Relaxed structures from a DFT study of perovskite BaTiO3; (111) film clamped to the lattice of SrRuO3

They can include metastable forms, forms that only their symmetry keeps from distorting, and reference structures, such as a clean host or a free molecule. Many lattices were held, and may come from another functional. Learned potentials proposed many of the starting structures, and made any amorphous part.

A crystal, started in the perovskite structure (BaTiO3), relaxed in PBEsol while clamped as a (111) film:
{"group": "R3m", "cell": {"a": 5.516, "c": 6.987}, "sites": [["Ba", "3a", 0, 0, 0.014], ["O", "9b", 0.0016, 0.5008, 0.0248], ["Ti", "3a", 0, 0, 0.5053]]}

A crystal, started in the perovskite structure (BaTiO3), relaxed in r2SCAN+rVV10 while clamped as a (111) film:
{"group": "R3m", "cell": {"a": 5.529, "c": 7.013}, "sites": [["Ba", "3a", 0, 0, 0.9848], ["O", "9b", 0.0023, 0.5012, 0.9955], ["Ti", "3a", 0, 0, 0.475]]}

A crystal, started in the perovskite structure (BaTiO3), relaxed in LDA while clamped as a (111) film:
{"group": "Cm", "cell": {"a": 5.584, "b": 5.465, "c": 3.906, "beta": 91.72}, "sites": [["Ba", "2a", 0.0159, 0, 0.016], ["O", "2a", 0.0222, 0.5, 0.009], ["O", "4b", 0.2728, 0.2495, 0.51], ["Ti", "2a", 0.0103, 0.5, 0.5213]]}
